Relaxed surfaces of Ir2Co (P-3m1)

Miller indices refer to the conventional cell with roughly a = 2.7 Å, c = 12.8 Å. A slab's termination, or an adsorbate's site, needn't be the most stable one. Unless it was free, the lattice is the bulk crystal's, which may come from another functional.

A (01-12) slab (16 Co and 32 Ir atoms), relaxed in r2SCAN:
48
Lattice="2.679 0 0 0 27.2555 0 0 0 20.9437" pbc="T T F"
Ir 1.339 5.297 7.218
Ir 0 7.647 7.197
Ir 1.339 9.971 7.225
Ir 1.339 18.925 7.218
Ir 0 21.275 7.197
Ir 1.339 23.598 7.225
Ir 1.339 0.84 7.269
Co 0 3.104 7.341
Co 0 12.268 7.341
Ir 1.339 14.468 7.269
Co 0 16.732 7.341
Co 0 25.895 7.341
Co 1.339 3.806 9.328
Co 1.339 17.433 9.328
Ir 0 1.571 9.401
Ir 0 6.004 9.389
Ir 1.339 8.41 9.379
Ir 0 10.781 9.393
Co 1.339 12.975 9.354
Ir 0 15.199 9.401
Ir 0 19.632 9.389
Ir 1.339 22.037 9.379
Ir 0 24.409 9.393
Co 1.339 26.602 9.354
Ir 1.339 2.379 11.543
Ir 1.339 16.007 11.543
Co 0 0.144 11.616
Co 0 4.603 11.59
Ir 1.339 6.797 11.551
Ir 0 9.168 11.565
Ir 1.339 11.574 11.555
Co 0 13.772 11.616
Co 0 18.231 11.59
Ir 1.339 20.425 11.551
Ir 0 22.796 11.565
Ir 1.339 25.201 11.555
Co 1.339 0.845 13.603
Co 1.339 5.31 13.603
Co 1.339 14.473 13.603
Co 1.339 18.938 13.603
Ir 0 3.11 13.674
Ir 0 7.607 13.718
Ir 1.339 9.93 13.746
Ir 0 12.281 13.725
Ir 0 16.737 13.674
Ir 0 21.235 13.718
Ir 1.339 23.558 13.746
Ir 0 25.908 13.725

A (01-12) slab with H2O added as an adsorbate (32 Co, 2 H, 64 Ir and 1 O atoms, net moment 0.1 μB), relaxed in r2SCAN with the first 48 atoms held:
99
Lattice="5.358 0 0 0 27.2555 0 0 0 20.9437" pbc="T T F"
Ir 0 7.647 5.947
Ir 2.679 7.647 5.947
Ir 0 21.275 5.947
Ir 2.679 21.275 5.947
Ir 1.339 0.84 6.019
Ir 4.018 0.84 6.019
Ir 1.339 5.297 5.968
Ir 4.018 5.297 5.968
Ir 1.339 9.971 5.975
Ir 4.018 9.971 5.975
Ir 1.339 14.468 6.019
Ir 4.018 14.468 6.019
Ir 1.339 18.925 5.968
Ir 4.018 18.925 5.968
Ir 1.339 23.598 5.975
Ir 4.018 23.598 5.975
Co 0 3.104 6.091
Co 2.679 3.104 6.091
Co 0 12.268 6.091
Co 2.679 12.268 6.091
Co 0 16.732 6.091
Co 2.679 16.732 6.091
Co 0 25.895 6.091
Co 2.679 25.895 6.091
Co 1.339 3.806 8.078
Co 4.018 3.806 8.078
Ir 0 6.004 8.139
Ir 2.679 6.004 8.139
Ir 1.339 8.41 8.129
Ir 4.018 8.41 8.129
Ir 0 10.781 8.143
Ir 2.679 10.781 8.143
Co 1.339 12.975 8.104
Co 4.018 12.975 8.104
Co 1.339 17.433 8.078
Co 4.018 17.433 8.078
Ir 0 19.632 8.139
Ir 2.679 19.632 8.139
Ir 1.339 22.037 8.129
Ir 4.018 22.037 8.129
Ir 0 24.409 8.143
Ir 2.679 24.409 8.143
Co 1.339 26.602 8.104
Co 4.018 26.602 8.104
Ir 0 1.571 8.151
Ir 2.679 1.571 8.151
Ir 0 15.199 8.151
Ir 2.679 15.199 8.151
Ir 1.332 2.346 10.329
Ir 4.017 2.375 10.294
Co 2.66 4.586 10.293
Co 5.35 4.594 10.325
Ir 1.337 6.804 10.301
Ir 4.014 6.795 10.302
Ir 0 9.17 10.312
Ir 2.678 9.17 10.313
Ir 1.337 11.575 10.307
Ir 4.016 11.573 10.309
Ir 1.341 16.007 10.293
Ir 4.02 16.007 10.293
Co 0.013 18.225 10.336
Co 2.692 18.226 10.336
Ir 1.343 20.423 10.303
Ir 4.022 20.42 10.303
Ir 0 22.79 10.314
Ir 2.68 22.79 10.313
Ir 1.34 25.196 10.305
Ir 4.021 25.197 10.301
Co 0.013 0.138 10.353
Co 2.658 0.144 10.379
Co 2.677 13.773 10.358
Co 5.357 13.774 10.36
Co 4.026 0.842 12.331
Ir 2.694 3.178 12.415
Ir 5.343 3.157 12.425
Co 1.334 5.33 12.351
Co 4.026 5.348 12.379
Co 1.337 14.485 12.361
Co 4.017 14.483 12.361
Ir 2.675 16.746 12.428
Ir 5.354 16.746 12.428
Co 1.334 18.937 12.358
Co 4.013 18.941 12.359
Co 1.31 0.904 12.506
Ir 2.679 7.62 12.47
Ir 5.356 7.62 12.472
Ir 1.336 9.944 12.493
Ir 4.015 9.943 12.493
Ir 2.674 12.291 12.472
Ir 5.355 12.289 12.471
Ir 0 21.229 12.471
Ir 2.679 21.228 12.471
Ir 1.343 23.556 12.494
Ir 4.024 23.557 12.496
Ir 0.013 25.899 12.462
Ir 2.689 25.885 12.461
O 1.48 0.936 14.68
H 2.096 0.222 14.899
H 1.943 1.761 14.885

A (01-12) slab with H2O added as an adsorbate (32 Co, 2 H, 64 Ir and 1 O atoms), relaxed in r2SCAN with the first 48 atoms held:
99
Lattice="5.358 0 0 0 27.2555 0 0 0 20.9437" pbc="T T F"
Ir 0 7.647 5.947
Ir 2.679 7.647 5.947
Ir 0 21.275 5.947
Ir 2.679 21.275 5.947
Ir 1.339 0.84 6.019
Ir 4.018 0.84 6.019
Ir 1.339 5.297 5.968
Ir 4.018 5.297 5.968
Ir 1.339 9.971 5.975
Ir 4.018 9.971 5.975
Ir 1.339 14.468 6.019
Ir 4.018 14.468 6.019
Ir 1.339 18.925 5.968
Ir 4.018 18.925 5.968
Ir 1.339 23.598 5.975
Ir 4.018 23.598 5.975
Co 0 3.104 6.091
Co 2.679 3.104 6.091
Co 0 12.268 6.091
Co 2.679 12.268 6.091
Co 0 16.732 6.091
Co 2.679 16.732 6.091
Co 0 25.895 6.091
Co 2.679 25.895 6.091
Co 1.339 3.806 8.078
Co 4.018 3.806 8.078
Ir 0 6.004 8.139
Ir 2.679 6.004 8.139
Ir 1.339 8.41 8.129
Ir 4.018 8.41 8.129
Ir 0 10.781 8.143
Ir 2.679 10.781 8.143
Co 1.339 12.975 8.104
Co 4.018 12.975 8.104
Co 1.339 17.433 8.078
Co 4.018 17.433 8.078
Ir 0 19.632 8.139
Ir 2.679 19.632 8.139
Ir 1.339 22.037 8.129
Ir 4.018 22.037 8.129
Ir 0 24.409 8.143
Ir 2.679 24.409 8.143
Co 1.339 26.602 8.104
Co 4.018 26.602 8.104
Ir 0 1.571 8.151
Ir 2.679 1.571 8.151
Ir 0 15.199 8.151
Ir 2.679 15.199 8.151
Ir 1.339 2.376 10.292
Ir 4.019 2.376 10.292
Co 0 4.597 10.342
Co 2.679 4.597 10.338
Ir 1.34 6.793 10.302
Ir 4.018 6.793 10.302
Ir 0 9.164 10.313
Ir 2.679 9.164 10.314
Ir 1.339 11.57 10.308
Ir 4.019 11.57 10.308
Ir 1.332 16.013 10.308
Ir 4.026 16.013 10.308
Co 2.679 18.226 10.311
Ir 1.339 20.423 10.301
Ir 4.019 20.423 10.301
Ir 0 22.794 10.312
Ir 2.679 22.794 10.313
Ir 1.34 25.2 10.309
Ir 4.018 25.2 10.309
Co 0 0.145 10.368
Co 2.679 0.145 10.365
Co 0 13.77 10.355
Co 2.679 13.776 10.363
Co 0 18.223 10.355
Co 1.361 14.454 12.341
Co 3.997 14.454 12.341
Co 1.33 18.942 12.346
Co 4.027 18.942 12.346
Co 1.341 0.848 12.355
Co 4.017 0.848 12.355
Ir 0 3.109 12.43
Ir 2.679 3.114 12.428
Co 1.337 5.306 12.351
Co 4.021 5.306 12.351
Ir 2.679 16.773 12.412
Ir 0 7.599 12.471
Ir 2.679 7.601 12.471
Ir 1.337 9.926 12.493
Ir 4.021 9.926 12.493
Ir 0 12.281 12.478
Ir 2.679 12.271 12.474
Ir 0 16.689 12.475
Ir 0 21.232 12.472
Ir 2.679 21.238 12.471
Ir 1.339 23.56 12.492
Ir 4.019 23.56 12.492
Ir 0 25.911 12.474
Ir 2.679 25.912 12.475
O 0 16.808 14.796
H 0.771 16.275 15.029
H 4.587 16.275 15.029

A (01-12) slab with NH3 added as an adsorbate (32 Co, 3 H, 64 Ir and 1 N atoms, net moment 0.1 μB), relaxed in r2SCAN with the first 48 atoms held:
100
Lattice="5.358 0 0 0 27.2555 0 0 0 20.9437" pbc="T T F"
Ir 0 7.647 5.947
Ir 2.679 7.647 5.947
Ir 0 21.275 5.947
Ir 2.679 21.275 5.947
Ir 1.339 0.84 6.019
Ir 4.018 0.84 6.019
Ir 1.339 5.297 5.968
Ir 4.018 5.297 5.968
Ir 1.339 9.971 5.975
Ir 4.018 9.971 5.975
Ir 1.339 14.468 6.019
Ir 4.018 14.468 6.019
Ir 1.339 18.925 5.968
Ir 4.018 18.925 5.968
Ir 1.339 23.598 5.975
Ir 4.018 23.598 5.975
Co 0 3.104 6.091
Co 2.679 3.104 6.091
Co 0 12.268 6.091
Co 2.679 12.268 6.091
Co 0 16.732 6.091
Co 2.679 16.732 6.091
Co 0 25.895 6.091
Co 2.679 25.895 6.091
Co 1.339 3.806 8.078
Co 4.018 3.806 8.078
Ir 0 6.004 8.139
Ir 2.679 6.004 8.139
Ir 1.339 8.41 8.129
Ir 4.018 8.41 8.129
Ir 0 10.781 8.143
Ir 2.679 10.781 8.143
Co 1.339 12.975 8.104
Co 4.018 12.975 8.104
Co 1.339 17.433 8.078
Co 4.018 17.433 8.078
Ir 0 19.632 8.139
Ir 2.679 19.632 8.139
Ir 1.339 22.037 8.129
Ir 4.018 22.037 8.129
Ir 0 24.409 8.143
Ir 2.679 24.409 8.143
Co 1.339 26.602 8.104
Co 4.018 26.602 8.104
Ir 0 1.571 8.151
Ir 2.679 1.571 8.151
Ir 0 15.199 8.151
Ir 2.679 15.199 8.151
Ir 1.339 2.375 10.293
Ir 4.019 2.375 10.293
Co 0 4.596 10.342
Co 2.679 4.596 10.338
Ir 1.34 6.792 10.302
Ir 4.018 6.792 10.302
Ir 0 9.163 10.312
Ir 2.679 9.164 10.314
Ir 1.339 11.569 10.308
Ir 4.019 11.568 10.308
Ir 1.338 16.016 10.318
Ir 4.021 16.016 10.318
Co 2.679 18.223 10.295
Ir 1.338 20.426 10.299
Ir 4.02 20.425 10.299
Ir 0 22.796 10.311
Ir 2.679 22.796 10.312
Ir 1.34 25.198 10.31
Ir 4.018 25.198 10.31
Co 0 0.144 10.369
Co 2.679 0.143 10.366
Co 0 13.771 10.355
Co 2.679 13.773 10.366
Co 0 18.218 10.352
Co 1.368 14.445 12.337
Co 3.991 14.445 12.338
Co 1.334 18.948 12.333
Co 4.025 18.948 12.334
Co 1.341 0.846 12.355
Co 4.017 0.846 12.355
Ir 0 3.106 12.431
Ir 2.679 3.114 12.428
Co 1.337 5.304 12.35
Co 4.022 5.304 12.35
Ir 2.68 16.788 12.404
Ir 0 7.596 12.471
Ir 2.679 7.598 12.472
Ir 1.337 9.922 12.494
Ir 4.021 9.922 12.494
Ir 0 12.275 12.479
Ir 2.679 12.264 12.476
Ir 0.001 16.661 12.522
Ir 0 21.225 12.477
Ir 2.679 21.236 12.473
Ir 1.339 23.557 12.493
Ir 4.02 23.557 12.493
Ir 0 25.91 12.475
Ir 2.679 25.91 12.477
N 0.007 16.804 14.691
H 0.024 17.772 14.994
H 0.824 16.333 15.064
H 4.534 16.362 15.067
